ZrRuBr6 (P31m)

ZrRuBr6 was built from ZrRuI6 (P31m; itself a constructed crystal) by replacing I by Br.

Our DFT code relaxed the cell in r2SCAN+rVV10, with our DFT code's soft PAW datasets, plane waves to 500 eV, Gaussian smearing of 0.02 eV. That geometry also served for the hybrid HSE06 (VASP) and TPSS (Quantum ESPRESSO). A copy was also relaxed with rVV10 (our DFT code).

Computing times, on virtual CPUs of a shared AMD EPYC server
Method | k-points | One run
r2SCAN+rVV10 (our DFT code) | 4×4×4 | 35 s on 1 CPU
r2SCAN+rVV10 (VASP) | 4×4×4 | not given
rVV10 (our DFT code) | 4×4×4 | 21 s on 1 CPU
TPSS (Quantum ESPRESSO) | 4×4×4 | not given
TM (VASP) | 4×4×4 | not given
DD-r2SCANH (VASP) | 2×2×2 | not given
HSE06 (VASP) | 2×2×2 | not given
One run is the wall time to compute the 8-atom cell from scratch, at fixed geometry with those k-points, plus any analysis of its bands, orbitals and charges, which differs between methods. One run of DD-r2SCANH (VASP) leaves out the run for its permittivity.

The formation energy's elemental references include the Br2 molecule.

The crystal is trigonal (P31m). Its primitive cell in extended XYZ format, in Å:
8
Lattice="6.6013 0 0 -3.3006 5.7169 0 0 0 6.0844" pbc="T T T"
Zr 0 0 0.032
Ru 0 0 3.234
Br -2.274 3.939 1.731
Br 4.549 0 1.731
Br 1.026 1.778 1.731
Br -1.069 1.851 4.618
Br 2.137 0 4.618
Br 2.232 3.866 4.618

Band gap (eV): r2SCAN+rVV10 gives 1.67, HSE06 gives 2.87, rVV10 gives 1.23, TPSS gives 1.48
Formation energy (eV/atom): r2SCAN+rVV10 gives −1.357, rVV10 gives −1.234
Volume per atom (Å³): r2SCAN+rVV10 gives 28.70, rVV10 gives 28.91
Bulk modulus (GPa): rVV10 gives 18
Harmonic-mean electron mass (m_e): r2SCAN+rVV10 gives 1.727, rVV10 gives 1.664
Shear modulus (GPa): rVV10 gives 10

In r2SCAN+rVV10 the gap is direct; the valence edge is mainly Ru d; the conduction edge is mainly Zr d and Ru d. LDA in the program GPAW disagrees on the volume per atom, giving 26.61 Å³. Local-orbital rev-vdW-DF2 in the program CP2K has no result, as its relaxation didn't settle in 14 steps.

At 0 K, r2SCAN+rVV10 finds no imaginary vibration at the zone centre.